Relaxed structures: F-43m GaAs(100) on I-42d SiO2(001)

8 cells of GaAs(100) on 5 of SiO2(001), with [001] along [120]; the film is strained by −3.3% and −3.3% in the plane and +3.1% along its normal. The learned potential PET-MAD placed the film on the substrate, for up to three pairs of terminations. DFT then relaxed up to 6 Å on each side of the interface, with the rest of the substrate held and the rest of the film rigid, and the same atoms of each slab alone.

The interface (64 As, 64 Ga, 100 O and 50 Si atoms), relaxed in r2SCAN+rVV10:
278
Lattice="4.8856 9.7713 0 -9.7713 4.8856 0 0 0 56" pbc="T T F"
O -2.706 3.161 7.551
O -7.592 8.046 7.551
O -2.706 8.046 7.551
O 2.179 8.046 7.551
O -2.706 12.932 7.551
Si -7.086 4.274 8.438
Si -2.2 4.274 8.438
Si -7.086 9.159 8.438
Si -2.2 9.159 8.438
Si 2.685 9.16 8.438
O -5.567 4.529 8.853
O -0.682 4.529 8.853
O -5.567 9.415 8.853
O -0.682 9.415 8.853
O 4.204 9.415 8.853
O -7.985 5.303 9.298
O -3.099 5.303 9.298
O 1.787 5.303 9.298
O -3.099 10.188 9.298
O 1.787 10.188 9.298
Si -9.439 5.085 9.977
Si -4.553 5.085 9.977
Si 0.332 5.085 9.977
Si -4.553 9.971 9.977
Si 0.332 9.971 9.977
O -0.257 1.563 10.592
O -5.143 6.449 10.592
O -0.258 6.449 10.592
O -5.143 11.335 10.592
O -0.258 11.335 10.592
O -4.333 3.999 11.152
O 0.553 3.999 11.152
O -4.333 8.884 11.152
O 0.553 8.884 11.152
O -4.333 13.77 11.152
Si -4.828 2.606 11.785
Si 0.057 2.606 11.785
Si -4.828 7.492 11.785
Si 0.057 7.492 11.785
Si -4.828 12.377 11.785
O -3.687 1.95 12.716
O -1.257 2.931 12.653
O -8.572 6.836 12.716
O -3.687 6.836 12.716
O 1.199 6.835 12.716
O -6.142 7.817 12.653
O -1.257 7.817 12.653
O 3.629 7.817 12.653
O -3.687 11.721 12.716
O -1.257 12.702 12.653
Si -2.443 2.443 13.619
Si -7.329 7.329 13.619
Si -2.443 7.329 13.619
Si 2.443 7.329 13.619
Si -2.443 12.214 13.619
O -1.916 1.221 14.531
O -2.97 3.664 14.531
O -6.801 6.107 14.531
O -1.916 6.107 14.531
O 2.97 6.107 14.531
O -7.856 8.55 14.531
O -2.97 8.55 14.531
O 1.916 8.55 14.531
O -1.916 10.993 14.531
O -2.97 13.436 14.531
Si -7.329 4.886 15.443
Si -2.443 4.886 15.443
Si 2.443 4.886 15.443
Si -2.443 9.771 15.443
Si 2.443 9.771 15.443
O -6.107 4.359 16.355
O -1.221 4.359 16.355
O -8.55 5.413 16.355
O -3.664 5.413 16.355
O 1.221 5.413 16.355
O -6.107 9.244 16.355
O -1.221 9.244 16.355
O 3.664 9.244 16.355
O -3.664 10.299 16.355
O 1.221 10.299 16.355
Si 0 0 17.268
Si -4.886 4.886 17.268
Si 0 4.886 17.268
Si -4.886 9.771 17.268
Si 0 9.771 17.268
O -0.527 1.221 18.18
O -4.359 3.664 18.18
O 0.527 3.664 18.18
O -5.413 6.107 18.18
O -0.527 6.107 18.18
O -4.359 8.55 18.18
O 0.527 8.55 18.18
O -5.413 10.993 18.18
O -0.527 10.993 18.18
O -4.359 13.435 18.18
Si -4.886 2.443 19.092
Si 0 2.443 19.092
Si -4.886 7.329 19.092
Si 0 7.329 19.092
Si -4.886 12.214 19.092
O 3.598 7.932 19.847
O 1.218 6.689 19.935
O -3.602 6.786 19.9
O -1.22 8.018 19.898
O -3.63 2.034 20.017
O -8.505 6.815 19.971
O -1.16 2.849 20.128
O -6.053 7.777 20.097
O -3.728 11.817 20.125
O -1.209 12.5 20.151
Si 2.459 7.28 20.77
Si -2.392 7.363 20.796
Si -2.452 2.477 21.023
Si -7.358 7.373 20.955
Si -2.489 12.18 21.093
O -1.622 6.121 21.483
O 1.821 8.492 21.62
O -6.561 11.008 21.624
O -7.83 8.684 21.746
O -3.025 8.475 21.785
O -2.276 1.238 22.043
O -2.741 3.745 21.961
O -2.688 13.504 22.006
O -7.027 6.267 22.078
O -2.49 11.005 22.197
Si 2.476 5.052 22.608
Si -2.284 5.156 22.602
Si 2.385 9.558 22.667
O -3.662 5.931 22.946
Si -2.65 9.563 22.918
Si -7.15 4.95 22.976
O 1.183 5.836 23.106
O 3.912 9.114 23.061
O -1.158 9.273 23.435
O -1.212 5.013 23.794
O -6.315 9.483 23.804
O -5.832 4.816 23.877
O -8.424 4.972 24.04
O 1.426 9.48 23.956
O -3.741 9.5 24.145
Si -4.799 13.803 24.201
Si 0.147 5.73 24.348
Si -4.565 5.788 24.286
Si -0.007 8.878 24.494
O -5.152 7.273 24.642
O -0.104 7.296 24.697
Si -5.155 8.886 24.771
O -5.117 12.796 25.32
O -3.59 5.188 25.375
O 0.824 4.922 25.516
Ga -0.426 10.079 26.436
Ga 1.432 3.83 26.821
Ga -3.265 5.739 27.103
As -5.96 9.088 27.242
Ga -5.556 13.25 27.21
As 1.977 7.833 27.626
As -0.468 2.777 27.742
As -1.185 6.677 27.696
As -8.357 4.345 27.761
As -5.42 5.226 27.851
As -1.95 10.473 28.182
As 0.508 11.326 28.198
Ga 2.939 6.107 29.077
Ga -0.764 4.758 29.177
Ga -5.565 7.205 29.162
Ga 0.495 1.158 29.27
Ga -1.863 8.295 29.369
Ga 1.703 9.526 29.391
Ga -3.14 12.344 29.363
Ga -4.54 3.723 29.481
As 1.141 5.34 30.611
As -5.007 11.473 30.643
As -2.537 4.161 30.744
As -7.436 6.711 30.697
As -3.809 7.858 30.709
As 3.563 10.267 30.741
As -0.098 8.947 30.871
As -1.382 12.746 30.941
Ga -1.954 2.317 32.196
Ga 1.708 3.584 32.185
Ga -6.868 4.894 32.222
Ga -3.185 6.004 32.178
Ga 0.54 7.103 32.212
Ga 4.152 8.421 32.174
Ga -4.404 9.672 32.18
Ga -0.721 10.831 32.236
As -0.122 2.943 33.65
As -5.007 5.386 33.65
As -1.343 6.608 33.65
As 2.321 7.829 33.65
As -6.229 9.05 33.65
As -2.564 10.272 33.65
As 1.1 11.493 33.65
As -3.786 13.936 33.65
Ga 0.489 1.111 35.106
Ga -4.396 3.554 35.106
Ga -0.732 4.776 35.106
Ga 2.932 5.997 35.106
Ga -5.618 7.218 35.106
Ga -1.954 8.44 35.106
Ga 1.711 9.661 35.106
Ga -3.175 12.104 35.106
As -2.564 4.165 36.562
As 1.1 5.386 36.562
As -7.45 6.608 36.562
As -3.786 7.829 36.562
As -0.122 9.05 36.562
As 3.543 10.272 36.562
As -5.007 11.493 36.562
As -1.343 12.715 36.562
Ga -1.954 2.333 38.017
Ga 1.711 3.554 38.017
Ga -6.839 4.776 38.017
Ga -3.175 5.997 38.017
Ga 0.489 7.218 38.017
Ga 4.153 8.44 38.017
Ga -4.396 9.661 38.017
Ga -0.732 10.883 38.017
As -0.122 2.943 39.473
As -5.007 5.386 39.473
As -1.343 6.608 39.473
As 2.321 7.829 39.473
As -6.229 9.05 39.473
As -2.564 10.272 39.473
As 1.1 11.493 39.473
As -3.786 13.936 39.473
Ga 0.489 1.111 40.928
Ga -4.396 3.554 40.928
Ga -0.732 4.776 40.928
Ga 2.932 5.997 40.928
Ga -5.618 7.218 40.928
Ga -1.954 8.44 40.928
Ga 1.711 9.661 40.928
Ga -3.175 12.104 40.928
As -2.564 4.165 42.384
As 1.1 5.386 42.384
As -7.45 6.608 42.384
As -3.786 7.829 42.384
As -0.122 9.05 42.384
As 3.543 10.272 42.384
As -5.007 11.493 42.384
As -1.343 12.715 42.384
Ga -1.954 2.333 43.84
Ga 1.711 3.554 43.84
Ga -6.839 4.776 43.84
Ga -3.175 5.997 43.84
Ga 0.489 7.218 43.84
Ga 4.153 8.44 43.84
Ga -4.396 9.661 43.84
Ga -0.732 10.883 43.84
As -0.129 2.943 45.286
As -5.015 5.386 45.286
As -1.337 6.611 45.285
As 2.313 7.828 45.286
As -6.223 9.054 45.285
As -2.572 10.271 45.286
As 1.106 11.497 45.285
As -3.78 13.94 45.285
Ga 0.486 1.111 46.774
Ga -4.4 3.554 46.774
Ga -0.733 4.776 46.771
Ga 2.929 5.997 46.774
Ga -5.619 7.219 46.771
Ga -1.957 8.439 46.774
Ga 1.71 9.662 46.771
Ga -3.176 12.105 46.771
As -2.673 4.489 48.313
As 1.204 5.065 48.313
As -7.558 6.932 48.313
As -3.682 7.507 48.313
As -0.23 9.375 48.313
As 3.647 9.95 48.313
As -5.115 11.818 48.313
As -1.239 12.393 48.313
Ga -1.957 2.335 48.435
Ga -6.843 4.777 48.435
Ga 0.486 7.22 48.435
Ga -4.4 9.663 48.435

The strained slab of F-43m GaAs(100) alone (64 As and 64 Ga atoms), relaxed in r2SCAN+rVV10:
128
Lattice="4.8856 9.7713 0 -9.7713 4.8856 0 0 0 34.56" pbc="T T F"
Ga 1.722 3.527 6.827
Ga -3.165 5.97 6.827
Ga 4.164 8.412 6.826
Ga -0.723 10.854 6.827
As -3.455 1.801 6.988
As -0.432 2.81 6.988
As -8.34 4.245 6.987
As -5.319 5.252 6.988
As -1.012 6.688 6.988
As 2.011 7.695 6.987
As -5.896 9.131 6.988
As -2.877 10.137 6.989
Ga 0.499 1.085 8.538
Ga -4.387 3.527 8.539
Ga -0.722 4.749 8.539
Ga 2.942 5.97 8.539
Ga -5.608 7.191 8.539
Ga -1.945 8.413 8.539
Ga 1.72 9.633 8.539
Ga -3.165 12.077 8.539
As -2.557 4.146 10.011
As 1.113 5.351 10.011
As -7.443 6.59 10.011
As -3.774 7.794 10.011
As -0.115 9.032 10.011
As 3.556 10.237 10.01
As -5 11.475 10.011
As -1.33 12.679 10.011
Ga -1.944 2.306 11.455
Ga 1.72 3.527 11.467
Ga -6.83 4.749 11.455
Ga -3.165 5.97 11.467
Ga 0.499 7.192 11.455
Ga 4.163 8.414 11.467
Ga -4.387 9.635 11.455
Ga -0.722 10.856 11.467
As -0.112 2.917 12.914
As -4.997 5.36 12.914
As -1.333 6.581 12.914
As 2.331 7.803 12.914
As -6.219 9.024 12.914
As -2.555 10.245 12.914
As 1.11 11.467 12.914
As -3.776 13.91 12.914
Ga 0.499 1.085 14.369
Ga -4.387 3.528 14.369
Ga -0.723 4.749 14.369
Ga 2.942 5.971 14.369
Ga -5.608 7.192 14.369
Ga -1.944 8.413 14.369
Ga 1.72 9.635 14.369
Ga -3.165 12.078 14.369
As -2.555 4.138 15.825
As 1.11 5.36 15.825
As -7.44 6.581 15.825
As -3.776 7.803 15.825
As -0.112 9.024 15.825
As 3.553 10.245 15.825
As -4.997 11.467 15.825
As -1.333 12.688 15.825
Ga -1.944 2.306 17.28
Ga 1.72 3.528 17.28
Ga -6.83 4.749 17.28
Ga -3.165 5.971 17.28
Ga 0.499 7.192 17.28
Ga 4.163 8.413 17.28
Ga -4.387 9.635 17.28
Ga -0.722 10.856 17.28
As -0.112 2.917 18.736
As -4.997 5.36 18.736
As -1.333 6.581 18.736
As 2.331 7.803 18.736
As -6.219 9.024 18.736
As -2.555 10.245 18.736
As 1.11 11.467 18.736
As -3.776 13.91 18.736
Ga 0.499 1.085 20.192
Ga -4.387 3.528 20.192
Ga -0.723 4.749 20.192
Ga 2.942 5.971 20.192
Ga -5.608 7.192 20.192
Ga -1.944 8.413 20.192
Ga 1.72 9.635 20.192
Ga -3.165 12.078 20.192
As -2.555 4.138 21.647
As 1.11 5.36 21.647
As -7.44 6.581 21.647
As -3.776 7.803 21.647
As -0.112 9.024 21.647
As 3.553 10.245 21.647
As -4.997 11.467 21.647
As -1.333 12.688 21.647
Ga -1.944 2.306 23.103
Ga 1.72 3.528 23.103
Ga -6.83 4.749 23.103
Ga -3.165 5.971 23.103
Ga 0.499 7.192 23.103
Ga 4.163 8.413 23.103
Ga -4.387 9.635 23.103
Ga -0.722 10.856 23.103
As -0.119 2.916 24.549
As -5.005 5.359 24.549
As -1.328 6.585 24.549
As 2.323 7.802 24.549
As -6.213 9.028 24.549
As -2.562 10.245 24.549
As 1.115 11.47 24.549
As -3.77 13.913 24.549
Ga 0.496 1.084 26.037
Ga -4.39 3.527 26.037
Ga -0.723 4.75 26.035
Ga 2.938 5.97 26.037
Ga -5.609 7.193 26.035
Ga -1.947 8.413 26.037
Ga 1.72 9.636 26.035
Ga -3.166 12.078 26.035
As -2.663 4.463 27.576
As 1.214 5.038 27.576
As -7.548 6.906 27.576
As -3.672 7.481 27.576
As -0.22 9.348 27.576
As 3.656 9.924 27.576
As -5.106 11.791 27.576
As -1.229 12.367 27.576
Ga -1.947 2.308 27.698
Ga -6.833 4.751 27.698
Ga 0.496 7.194 27.698
Ga -4.39 9.636 27.698

The interface (64 As, 64 Ga, 100 O and 50 Si atoms), relaxed in r2SCAN+rVV10:
278
Lattice="4.8856 9.7713 0 -9.7713 4.8856 0 0 0 56" pbc="T T F"
O -2.706 3.161 7.038
O -7.592 8.046 7.038
O -2.706 8.046 7.038
O 2.179 8.046 7.038
O -2.706 12.932 7.038
Si -7.086 4.274 7.925
Si -2.2 4.274 7.925
Si -7.086 9.159 7.925
Si -2.2 9.159 7.925
Si 2.685 9.16 7.925
O -5.567 4.529 8.34
O -0.682 4.529 8.34
O -5.567 9.415 8.34
O -0.682 9.415 8.34
O 4.204 9.415 8.34
O -7.985 5.303 8.785
O -3.099 5.303 8.785
O 1.787 5.303 8.785
O -3.099 10.188 8.785
O 1.787 10.188 8.785
Si -9.439 5.085 9.464
Si -4.553 5.085 9.464
Si 0.332 5.085 9.464
Si -4.553 9.971 9.464
Si 0.332 9.971 9.464
O -0.257 1.563 10.079
O -5.143 6.449 10.079
O -0.258 6.449 10.079
O -5.143 11.335 10.079
O -0.258 11.335 10.079
O -4.333 3.999 10.639
O 0.553 3.999 10.639
O -4.333 8.884 10.639
O 0.553 8.884 10.639
O -4.333 13.77 10.639
Si -4.828 2.606 11.272
Si 0.057 2.606 11.272
Si -4.828 7.492 11.272
Si 0.057 7.492 11.272
Si -4.828 12.377 11.272
O -1.257 2.931 12.14
O -6.142 7.817 12.14
O -1.257 7.817 12.14
O 3.629 7.817 12.14
O -1.257 12.702 12.14
O -3.687 1.95 12.203
O -8.572 6.836 12.203
O -3.687 6.836 12.203
O 1.199 6.835 12.203
O -3.687 11.721 12.203
Si -2.443 2.443 13.106
Si -7.329 7.329 13.106
Si -2.443 7.329 13.106
Si 2.443 7.329 13.106
Si -2.443 12.214 13.106
O -1.916 1.221 14.018
O -2.97 3.664 14.018
O -6.801 6.107 14.018
O -1.916 6.107 14.018
O 2.97 6.107 14.018
O -7.856 8.55 14.018
O -2.97 8.55 14.018
O 1.916 8.55 14.018
O -1.916 10.993 14.018
O -2.97 13.436 14.018
Si -7.329 4.886 14.93
Si -2.443 4.886 14.93
Si 2.443 4.886 14.93
Si -2.443 9.771 14.93
Si 2.443 9.771 14.93
O -6.107 4.359 15.842
O -1.221 4.359 15.842
O -8.55 5.413 15.842
O -3.664 5.413 15.842
O 1.221 5.413 15.842
O -6.107 9.244 15.842
O -1.221 9.244 15.842
O 3.664 9.244 15.842
O -3.664 10.299 15.842
O 1.221 10.299 15.842
Si 0 0 16.755
Si -4.886 4.886 16.755
Si 0 4.886 16.755
Si -4.886 9.771 16.755
Si 0 9.771 16.755
O -0.527 1.221 17.667
O -4.359 3.664 17.667
O 0.527 3.664 17.667
O -5.413 6.107 17.667
O -0.527 6.107 17.667
O -4.359 8.55 17.667
O 0.527 8.55 17.667
O -5.413 10.993 17.667
O -0.527 10.993 17.667
O -4.359 13.435 17.667
Si -4.886 2.443 18.579
Si 0 2.443 18.579
Si -4.886 7.329 18.579
Si 0 7.329 18.579
Si -4.886 12.214 18.579
O -3.644 1.844 19.4
O -3.604 6.754 19.377
O 3.614 7.899 19.407
O -1.218 7.958 19.419
O -1.228 2.916 19.513
O 1.209 6.743 19.464
O -1.201 12.681 19.544
O -8.555 6.97 19.592
O -6.044 7.729 19.624
O -3.704 11.811 19.619
Si -2.536 2.504 20.349
Si -2.412 7.329 20.286
Si 2.36 7.476 20.323
Si -2.391 12.173 20.512
Si -7.324 7.394 20.559
O -3.142 3.847 20.999
O 1.653 8.782 20.981
O -1.754 6.11 21.114
O -3.034 8.464 21.235
O -1.94 10.853 21.335
O 2.902 6.421 21.418
O -2.24 1.454 21.526
O -7.548 8.731 21.452
O -7.117 6.177 21.595
O -2.651 13.36 21.571
Si -2.476 4.952 21.959
Si 2.206 9.797 22.115
Si -2.446 9.593 22.221
Si 2.458 5.18 22.334
Si -7.321 4.875 22.528
O 3.6 9.118 22.553
O -3.647 5.611 22.826
O -1.338 4.233 22.863
O 0.998 5.515 22.997
O -1.228 8.937 23.073
O -3.637 9.994 23.207
O 1.162 9.978 23.335
O -6.053 4.812 23.527
O -8.656 4.897 23.471
O -6.23 9.954 23.533
Si 0.053 4.378 23.632
Si -5.1 13.783 23.716
O -4.788 12.22 23.794
Si -4.563 5.159 24.093
Si -4.838 10.622 24.071
O 0.764 3.051 24.165
Si -0.18 9.527 24.183
O -3.893 3.97 24.895
As -1.256 11.454 25.031
As -4.534 7.156 25.345
O 0.22 8.408 25.288
As 3.521 9.648 25.603
O -4.651 10.374 25.644
As -0.062 3.952 25.874
Ga -4.26 2.679 26.218
Ga -1.801 2.263 26.428
Ga -3.041 10.673 26.52
Ga 1.441 8.672 26.648
Ga -2.662 6.875 26.902
Ga 2.004 4.559 27.078
Ga -5.634 6.082 27.154
Ga -4.798 14.309 27.426
As -1.473 5.117 28.044
As 2.031 6.715 28.088
As -5.195 3.99 28.168
As -2.775 8.904 28.2
As 0.761 10.387 28.223
As -3.805 12.366 28.235
As -6.659 7.798 28.413
As -0.459 1.664 28.497
Ga -3.338 4.638 29.619
Ga 0.183 6.015 29.596
Ga -5.822 11.957 29.61
Ga -4.619 8.36 29.689
Ga -0.939 9.533 29.665
Ga -2.109 13.194 29.723
Ga 2.549 10.646 29.793
Ga -8.416 7.158 29.929
As -4.016 6.472 31.108
As -5.263 10.163 31.143
As -2.815 2.819 31.162
As 0.803 4.21 31.179
As -7.688 5.246 31.173
As -0.383 7.743 31.171
As 3.316 8.85 31.171
As -1.572 11.348 31.169
Ga -0.981 3.44 32.61
Ga -5.867 5.883 32.61
Ga -2.203 7.104 32.61
Ga 1.462 8.326 32.61
Ga -7.088 9.547 32.61
Ga -3.424 10.768 32.61
Ga 0.24 11.99 32.61
Ga -4.645 14.433 32.61
As -0.37 1.608 34.066
As -5.256 4.051 34.066
As -1.592 5.272 34.066
As 2.072 6.494 34.066
As -6.478 7.715 34.066
As -2.813 8.936 34.066
As 0.851 10.158 34.066
As -4.035 12.601 34.066
Ga -3.424 4.662 35.522
Ga 0.24 5.883 35.522
Ga -8.31 7.104 35.522
Ga -4.645 8.326 35.522
Ga -0.981 9.547 35.522
Ga 2.683 10.768 35.522
Ga -5.867 11.99 35.522
Ga -2.202 13.211 35.522
As -2.813 2.829 36.977
As 0.851 4.051 36.977
As -7.699 5.272 36.977
As -4.035 6.494 36.977
As -0.37 7.715 36.977
As 3.294 8.936 36.977
As -5.256 10.158 36.977
As -1.592 11.379 36.977
Ga -0.981 3.44 38.433
Ga -5.867 5.883 38.433
Ga -2.203 7.104 38.433
Ga 1.462 8.326 38.433
Ga -7.088 9.547 38.433
Ga -3.424 10.768 38.433
Ga 0.24 11.99 38.433
Ga -4.645 14.433 38.433
As -0.37 1.608 39.889
As -5.256 4.051 39.889
As -1.592 5.272 39.889
As 2.072 6.494 39.889
As -6.478 7.715 39.889
As -2.813 8.936 39.889
As 0.851 10.158 39.889
As -4.035 12.601 39.889
Ga -3.424 4.662 41.344
Ga 0.24 5.883 41.344
Ga -8.31 7.104 41.344
Ga -4.645 8.326 41.344
Ga -0.981 9.547 41.344
Ga 2.683 10.768 41.344
Ga -5.867 11.99 41.344
Ga -2.202 13.211 41.344
As -2.813 2.829 42.8
As 0.851 4.051 42.8
As -7.699 5.272 42.8
As -4.035 6.494 42.8
As -0.37 7.715 42.8
As 3.294 8.936 42.8
As -5.256 10.158 42.8
As -1.592 11.379 42.8
Ga -0.963 3.448 44.257
Ga -5.849 5.891 44.257
Ga -2.221 7.098 44.257
Ga 1.48 8.333 44.257
Ga -7.107 9.541 44.257
Ga -3.406 10.776 44.257
Ga 0.222 11.984 44.257
Ga -4.664 14.426 44.257
As -0.379 1.604 45.731
As -5.265 4.047 45.731
As -1.597 5.272 45.733
As 2.063 6.49 45.731
As -6.483 7.714 45.733
As -2.822 8.933 45.731
As 0.846 10.157 45.733
As -4.04 12.6 45.733
Ga -2.352 1.424 47.127
Ga -7.237 3.867 47.127
Ga -3.286 4.218 47.116
Ga 0.091 6.31 47.127
Ga -8.172 6.661 47.116
Ga -4.794 8.753 47.127
Ga -0.843 9.104 47.116
Ga -5.729 11.547 47.116
As -2.819 2.828 48.93
As -7.705 5.271 48.93
As -0.376 7.714 48.93
As -5.262 10.157 48.93

The strained slab of F-43m GaAs(100) alone (64 As and 64 Ga atoms), relaxed in r2SCAN+rVV10:
128
Lattice="4.8856 9.7713 0 -9.7713 4.8856 0 0 0 38.4" pbc="T T F"
As -1.116 11.291 7.244
As -4.018 6.506 7.26
As 3.298 9.742 7.517
As -0.617 4.502 8.238
Ga -1.956 2.338 8.537
Ga -4.429 2.363 8.876
Ga -2.599 10.971 8.97
Ga -5.406 6.034 9.062
Ga -2.663 7.031 9.084
Ga 1.806 8.799 9.171
Ga 1.613 4.431 9.328
Ga -4.973 14.392 9.353
As 2.088 6.625 10.32
As -1.5 5.35 10.391
As -6.658 7.706 10.377
As -2.855 9.022 10.427
As -3.918 12.528 10.391
As -5.251 4.079 10.451
As -0.513 1.704 10.594
As 0.712 10.332 10.617
Ga -4.74 8.363 11.835
Ga -3.386 4.614 11.873
Ga 0.291 6.037 11.893
Ga -5.807 11.941 11.854
Ga -2.194 13.295 11.928
Ga -8.399 7.146 11.989
Ga -1.075 9.548 11.98
Ga 2.621 10.689 12.044
As -4.031 6.512 13.304
As -2.817 2.832 13.406
As 0.83 4.157 13.372
As -7.729 5.319 13.4
As -0.396 7.757 13.414
As 3.313 8.851 13.394
As -5.271 10.146 13.37
As -1.625 11.437 13.388
Ga -0.997 3.469 14.833
Ga -5.883 5.912 14.833
Ga -2.218 7.134 14.833
Ga 1.446 8.355 14.833
Ga -7.104 9.576 14.833
Ga -3.44 10.798 14.833
Ga 0.225 12.019 14.833
Ga -4.661 14.462 14.833
As -0.386 1.637 16.289
As -5.272 4.08 16.289
As -1.608 5.301 16.289
As 2.057 6.523 16.289
As -6.493 7.744 16.289
As -2.829 8.966 16.289
As 0.835 10.187 16.289
As -4.05 12.63 16.289
Ga -3.44 4.691 17.744
Ga 0.225 5.912 17.744
Ga -8.325 7.134 17.744
Ga -4.661 8.355 17.744
Ga -0.997 9.576 17.744
Ga 2.667 10.798 17.744
Ga -5.883 12.019 17.744
Ga -2.218 13.241 17.744
As -2.829 2.859 19.2
As 0.835 4.08 19.2
As -7.715 5.302 19.2
As -4.05 6.523 19.2
As -0.386 7.744 19.2
As 3.278 8.966 19.2
As -5.272 10.187 19.2
As -1.608 11.409 19.2
Ga -0.997 3.469 20.656
Ga -5.883 5.912 20.656
Ga -2.218 7.134 20.656
Ga 1.446 8.355 20.656
Ga -7.104 9.576 20.656
Ga -3.44 10.798 20.656
Ga 0.225 12.019 20.656
Ga -4.661 14.462 20.656
As -0.386 1.637 22.111
As -5.272 4.08 22.111
As -1.608 5.301 22.111
As 2.057 6.523 22.111
As -6.493 7.744 22.111
As -2.829 8.966 22.111
As 0.835 10.187 22.111
As -4.05 12.63 22.111
Ga -3.44 4.691 23.567
Ga 0.225 5.912 23.567
Ga -8.325 7.134 23.567
Ga -4.661 8.355 23.567
Ga -0.997 9.576 23.567
Ga 2.667 10.798 23.567
Ga -5.883 12.019 23.567
Ga -2.218 13.241 23.567
As -2.829 2.859 25.023
As 0.835 4.08 25.023
As -7.715 5.302 25.023
As -4.05 6.523 25.023
As -0.386 7.744 25.023
As 3.278 8.966 25.023
As -5.272 10.187 25.023
As -1.608 11.409 25.023
Ga -0.979 3.477 26.48
Ga -5.865 5.92 26.48
Ga -2.237 7.127 26.48
Ga 1.464 8.363 26.48
Ga -7.123 9.57 26.48
Ga -3.422 10.806 26.48
Ga 0.206 12.013 26.48
Ga -4.68 14.456 26.48
As -0.395 1.634 27.954
As -5.281 4.077 27.954
As -1.613 5.301 27.956
As 2.048 6.519 27.954
As -6.498 7.744 27.956
As -2.838 8.962 27.954
As 0.83 10.187 27.956
As -4.056 12.629 27.956
Ga -2.367 1.454 29.35
Ga -7.253 3.896 29.35
Ga -3.302 4.247 29.339
Ga 0.076 6.339 29.35
Ga -8.188 6.69 29.339
Ga -4.81 8.782 29.35
Ga -0.859 9.133 29.339
Ga -5.745 11.576 29.339
As -2.835 2.858 31.153
As -7.721 5.3 31.153
As -0.392 7.743 31.153
As -5.278 10.186 31.153
